Relaxed structures from a DFT study of B(OEt)3 adsorbed on α-cristobalite SiO2(101) with 4.9 single silanols per nm²

They can include metastable forms and reference structures, such as a clean host or a free molecule. Learned potentials proposed many of the starting structures, and made any amorphous part.

A slab (BC6H31O67Si32), relaxed in r2SCAN+rVV10 with the first 40 atoms held:
137
Lattice="12.8567 0 0 -2.0524 12.6918 0 0 0 32" pbc="T T F"
H 7.08 2.814 5
H 3.353 5.987 5
H -0.375 9.16 5
H 8.755 12.333 5
H 1.73 0.184 5.474
H 10.859 3.357 5.474
H 7.132 6.53 5.474
H 3.405 9.703 5.474
O 5.86 1.102 6.332
O 2.133 4.275 6.332
O 11.262 7.448 6.332
O 7.535 10.621 6.332
Si 6.589 2.542 6.355
Si 2.862 5.715 6.355
Si -0.866 8.888 6.355
Si 8.264 12.061 6.355
Si 2.254 0.294 6.843
O 9.267 0.518 6.773
Si 11.383 3.467 6.843
O 5.539 3.691 6.773
Si 7.656 6.64 6.843
O 1.812 6.864 6.773
Si 3.929 9.813 6.843
O 10.941 10.037 6.773
O 0 2.816 6.898
O 9.129 5.989 6.898
O 5.402 9.162 6.898
O 1.675 12.335 6.898
Si 5.232 0.017 7.345
O 2.383 1.84 7.29
Si 1.505 3.19 7.345
O 11.512 5.013 7.29
Si 10.634 6.363 7.345
O 7.785 8.186 7.29
Si 6.907 9.536 7.345
O 4.058 11.358 7.29
O 7.806 2.577 7.414
O 4.078 5.75 7.414
O 0.351 8.923 7.414
O 9.48 12.096 7.414
Si 1.649 8.066 7.847
Si 9.104 1.72 7.858
O 10.409 2.672 7.865
Si 5.374 4.891 7.851
O 6.68 5.844 7.866
O 2.955 9.017 7.865
Si 10.782 11.238 7.852
O -0.775 12.196 7.863
O 5.264 0.689 8.803
O 1.508 3.824 8.831
O 10.705 6.979 8.827
O 6.909 10.151 8.845
O 5.144 4.319 9.343
O 1.435 7.498 9.342
O 10.613 10.658 9.35
O 8.91 1.173 9.369
Si 4.593 0.408 10.234
O 1.792 11.664 10.18
O 0.068 2.194 10.303
Si 0.868 3.603 10.294
O 9.203 5.354 10.26
Si 10.031 6.749 10.265
O 5.525 8.482 10.317
Si 6.299 9.906 10.321
O 9.04 7.992 10.531
O 3.544 1.582 10.584
O -0.128 4.821 10.65
O 5.287 11.106 10.703
Si 9.39 1.369 10.905
Si 5.656 4.476 10.87
Si 1.951 7.702 10.859
Si -1.753 10.881 10.879
O 7.137 3.862 11.018
O 3.407 7.029 11.043
O 10.856 0.736 11.129
O -0.274 10.283 11.126
O 2.111 9.266 11.241
O -1.658 12.448 11.243
O 5.761 0.438 11.343
O 9.502 2.928 11.326
O 5.766 6.029 11.311
Si 1.279 10.647 11.339
Si 12.398 1.119 11.4
O 2.054 3.602 11.393
Si 8.653 4.302 11.369
O 11.164 6.751 11.415
Si 4.938 7.414 11.379
O 7.485 9.904 11.426
Si 3.346 2.698 11.744
Si 8.83 9.05 11.735
O 4.641 3.665 11.835
Si -0.339 5.948 11.802
O 0.909 6.973 11.85
O 10.065 10.095 11.836
Si 5.013 12.285 11.785
O 8.352 0.572 11.863
O 5.121 8.121 12.831
O 1.526 11.367 12.786
O 12.543 1.722 12.902
O 8.825 4.947 12.851
H 8.755 5.908 12.943
O 8.702 8.15 13.073
H 2.449 11.384 13.088
H 3.276 1.036 13.234
H 0.579 1.924 13.208
O 3.014 1.961 13.156
O 4.569 11.7 13.227
O -0.452 5.306 13.282
H 11.675 4.701 13.44
H 4.698 7.76 13.617
H 7.713 11.057 13.622
H 5.188 11.243 13.832
H 8.195 8.436 13.857
H 2.83 9.057 13.895
H 8.796 0.45 14.607
H 6.798 6.507 14.597
C 7.55 11.149 14.7
H 10.544 0.369 14.822
C 2.593 8.962 14.956
O 6.258 10.564 15.004
H 1.672 9.517 15.138
C 7.545 12.6 15.111
H 2.408 7.91 15.185
H 8.325 10.584 15.221
H 9.212 6.692 15.304
O 7.206 8.414 15.27
B 6.107 9.233 15.296
C 7.09 6.995 15.532
O 4.895 8.713 15.628
H 3.922 10.553 15.573
C 3.71 9.51 15.812
C 8.42 6.482 16.023
H 9.469 0.01 16.189
H 8.365 5.401 16.16
H 6.298 6.835 16.264
H 3.454 9.45 16.873
H 8.684 6.943 16.976

A slab (BC6H31O67Si32), relaxed in r2SCAN+rVV10 with the first 40 atoms held:
137
Lattice="12.8567 0 0 -2.0524 12.6918 0 0 0 32" pbc="T T F"
H 7.08 2.814 5
H 3.353 5.987 5
H -0.375 9.16 5
H 8.755 12.333 5
H 1.73 0.184 5.474
H 10.859 3.357 5.474
H 7.132 6.53 5.474
H 3.405 9.703 5.474
O 5.86 1.102 6.332
O 2.133 4.275 6.332
O 11.262 7.448 6.332
O 7.535 10.621 6.332
Si 6.589 2.542 6.355
Si 2.862 5.715 6.355
Si -0.866 8.888 6.355
Si 8.264 12.061 6.355
Si 2.254 0.294 6.843
O 9.267 0.518 6.773
Si 11.383 3.467 6.843
O 5.539 3.691 6.773
Si 7.656 6.64 6.843
O 1.812 6.864 6.773
Si 3.929 9.813 6.843
O 10.941 10.037 6.773
O 0 2.816 6.898
O 9.129 5.989 6.898
O 5.402 9.162 6.898
O 1.675 12.335 6.898
Si 5.232 0.017 7.345
O 2.383 1.84 7.29
Si 1.505 3.19 7.345
O 11.512 5.013 7.29
Si 10.634 6.363 7.345
O 7.785 8.186 7.29
Si 6.907 9.536 7.345
O 4.058 11.358 7.29
O 7.806 2.577 7.414
O 4.078 5.75 7.414
O 0.351 8.923 7.414
O 9.48 12.096 7.414
Si 9.108 1.721 7.849
Si 1.645 8.065 7.85
Si 10.777 11.239 7.845
O 10.409 2.677 7.862
Si 5.377 4.894 7.861
O 6.682 5.845 7.863
O 2.954 9.013 7.867
O -0.772 12.189 7.865
O 5.273 0.613 8.845
O 1.553 3.836 8.819
O 10.659 7.005 8.824
O 6.94 10.127 8.846
O 8.937 1.151 9.348
O 1.392 7.5 9.341
O 10.543 10.674 9.336
O 5.179 4.365 9.378
O 0.132 2.109 10.187
Si 0.886 3.541 10.249
O 9.192 5.336 10.216
Si 4.647 0.352 10.307
Si 9.991 6.743 10.264
O 5.492 8.481 10.316
Si 6.299 9.888 10.305
O 1.806 11.629 10.309
O 3.616 1.555 10.626
O -0.162 4.716 10.594
O 8.984 7.949 10.624
O 5.306 11.121 10.62
Si 9.427 1.376 10.876
Si 5.645 4.539 10.924
Si 1.885 7.643 10.872
Si 11.075 10.853 10.851
O 3.358 7.004 11.015
O -0.321 10.187 10.989
O 10.901 0.765 11.116
O 7.127 3.938 11.132
Si 12.455 1.104 11.348
O 9.526 2.943 11.253
O 2.013 9.183 11.347
O -1.632 12.409 11.267
O 5.805 0.374 11.434
O 2.042 3.544 11.381
Si 8.674 4.31 11.365
O 5.716 6.086 11.395
O 11.154 6.718 11.387
Si 4.858 7.461 11.404
O 7.453 9.887 11.439
Si 1.198 10.583 11.384
Si -0.403 5.829 11.747
O 8.384 0.604 11.825
Si 3.362 2.684 11.755
O 0.869 6.827 11.832
Si 8.803 9.062 11.791
O 10.045 10.096 11.832
Si 5.108 12.241 11.778
O 4.619 3.695 11.852
O -0.167 1.826 12.796
O 8.871 5.007 12.825
O 4.925 8.243 12.828
O 1.313 11.288 12.842
H 0.742 1.791 13.128
O -0.749 5.072 13.146
O 3.005 1.957 13.172
H -0.505 4.139 13.205
H 9.778 5.042 13.159
H 5.184 10.582 13.236
O 4.977 11.523 13.221
H 3.355 1.066 13.299
H 8.412 7.462 13.297
O 8.725 8.372 13.252
H -0.791 8.7 13.325
H 2.392 5.068 13.393
H 4.269 8.079 13.527
H 1.194 10.664 13.586
H 3.747 6.003 14.04
C 2.967 5.284 14.293
H -1.125 10.999 14.254
C -0.604 8.909 14.382
O 0.815 9.171 14.54
H 3.329 10.425 14.479
H 3.458 4.365 14.619
H 10.411 9.926 14.723
B 1.689 8.147 14.817
C -1.38 10.116 14.844
O 1.23 6.88 14.927
H -0.86 8.017 14.954
O 3.021 8.436 15.007
H 5.508 9.35 15.187
C 2.063 5.808 15.383
C 3.4 9.788 15.361
H 1.372 5.031 15.714
C 4.805 9.766 15.91
H -1.175 10.327 15.895
H 2.694 10.162 16.107
H 5.123 10.782 16.143
H 2.645 6.143 16.247
H 4.856 9.163 16.818

A slab (BC6H31O67Si32), relaxed in r2SCAN+rVV10 with the first 40 atoms held:
137
Lattice="12.8567 0 0 -2.0524 12.6918 0 0 0 32" pbc="T T F"
H 7.08 2.814 5
H 3.353 5.987 5
H -0.375 9.16 5
H 8.755 12.333 5
H 1.73 0.184 5.474
H 10.859 3.357 5.474
H 7.132 6.53 5.474
H 3.405 9.703 5.474
O 5.86 1.102 6.332
O 2.133 4.275 6.332
O 11.262 7.448 6.332
O 7.535 10.621 6.332
Si 6.589 2.542 6.355
Si 2.862 5.715 6.355
Si -0.866 8.888 6.355
Si 8.264 12.061 6.355
Si 2.254 0.294 6.843
O 9.267 0.518 6.773
Si 11.383 3.467 6.843
O 5.539 3.691 6.773
Si 7.656 6.64 6.843
O 1.812 6.864 6.773
Si 3.929 9.813 6.843
O 10.941 10.037 6.773
O 0 2.816 6.898
O 9.129 5.989 6.898
O 5.402 9.162 6.898
O 1.675 12.335 6.898
Si 5.232 0.017 7.345
O 2.383 1.84 7.29
Si 1.505 3.19 7.345
O 11.512 5.013 7.29
Si 10.634 6.363 7.345
O 7.785 8.186 7.29
Si 6.907 9.536 7.345
O 4.058 11.358 7.29
O 7.806 2.577 7.414
O 4.078 5.75 7.414
O 0.351 8.923 7.414
O 9.48 12.096 7.414
Si 10.778 11.239 7.846
Si 9.108 1.719 7.852
O 10.407 2.677 7.863
Si 5.376 4.893 7.858
O 6.681 5.845 7.864
Si 1.647 8.064 7.851
O 2.953 9.017 7.866
O -0.773 12.19 7.864
O 5.236 0.63 8.846
O 1.537 3.86 8.805
O 10.638 6.996 8.831
O 6.978 10.151 8.827
O 1.418 7.491 9.343
O 10.564 10.67 9.341
O 8.94 1.139 9.351
O 5.181 4.346 9.369
O 0.116 2.144 10.183
Si 0.867 3.579 10.236
Si 4.625 0.385 10.322
O 9.198 5.365 10.302
Si 9.997 6.774 10.294
O 5.473 8.527 10.258
Si 6.303 9.92 10.265
O 1.796 11.654 10.315
O 5.314 11.165 10.533
O -0.18 4.754 10.587
O 3.614 1.587 10.703
O 9.003 7.992 10.65
Si 9.427 1.361 10.88
Si 5.663 4.543 10.906
Si 1.929 7.649 10.87
Si 11.08 10.873 10.858
O 3.409 7.034 11.021
O -0.322 10.2 11.042
O 10.907 0.764 11.129
O 7.128 3.909 11.127
O 9.522 2.929 11.245
O -1.617 12.437 11.241
Si 12.46 1.127 11.342
O 2.035 3.607 11.346
O 5.775 6.101 11.326
O 2.04 9.202 11.31
O 5.809 0.382 11.43
Si 8.67 4.293 11.401
O 11.183 6.772 11.394
Si 4.925 7.475 11.369
O 7.435 9.92 11.416
Si 1.209 10.586 11.377
Si -0.381 5.871 11.746
Si 5.102 12.221 11.738
O 8.388 0.576 11.838
Si 3.34 2.764 11.787
O 0.913 6.84 11.835
Si 8.79 9.119 11.803
O 10.037 10.145 11.849
O 4.625 3.746 11.864
O -0.147 1.841 12.791
O 5.099 8.123 12.85
O 1.392 11.294 12.828
O 8.814 4.896 12.901
H 5.032 9.084 12.94
H 0.777 1.859 13.09
O 4.976 11.321 13.076
O 2.896 2.178 13.229
H -0.452 4.21 13.238
O -0.711 5.136 13.16
H 9.707 5.1 13.207
O 8.68 8.477 13.282
H 7.951 7.87 13.441
H 0.966 10.94 13.615
H 6.032 1.514 13.685
H 3.505 1.706 13.831
H 4.456 11.598 13.855
H -0.936 12.162 13.886
H 3.071 9.65 14.573
H 5.031 3.59 14.655
C 5.843 1.6 14.759
H 6.772 3.514 14.925
C -1.168 12.059 14.947
O 4.547 1.006 15.029
H 10.761 12.603 15.134
C 5.819 3.047 15.179
H -1.342 11.004 15.17
H 6.608 1.036 15.295
H 5.473 9.84 15.309
O 3.454 11.552 15.271
B 2.349 12.362 15.298
C 3.348 10.13 15.517
H 2.2 0.969 15.563
O 1.137 11.828 15.611
C -0.054 12.614 15.802
C 4.675 9.622 16.019
H 4.627 8.541 16.151
H 2.548 9.957 16.238
H 5.657 3.139 16.254
H -0.306 12.549 16.863
H 4.928 10.08 16.977

The free adsorbate (BC6H15O3), relaxed in r2SCAN+rVV10:
25
BC6H15O3
B 0 0.001 0.004
C 2.256 -2.89 0.302
C 0.9 -2.234 0.211
O 1.086 -0.819 0.107
H 2.798 -2.531 1.177
H 2.147 -3.972 0.382
H 2.851 -2.667 -0.584
H 0.294 -2.455 1.095
H 0.346 -2.592 -0.662
C -3.641 -0.513 -0.105
C -2.392 0.334 -0.106
O -1.258 -0.53 0.003
H -3.712 -1.091 0.818
H -4.526 0.119 -0.187
H -3.634 -1.209 -0.945
H -2.314 0.921 -1.027
H -2.392 1.039 0.731
C 1.385 3.402 -0.208
C 1.492 1.9 -0.096
O 0.171 1.351 -0.096
H 0.877 3.683 -1.131
H 2.379 3.852 -0.209
H 0.822 3.81 0.632
H 2.005 1.609 0.826
H 2.059 1.481 -0.932
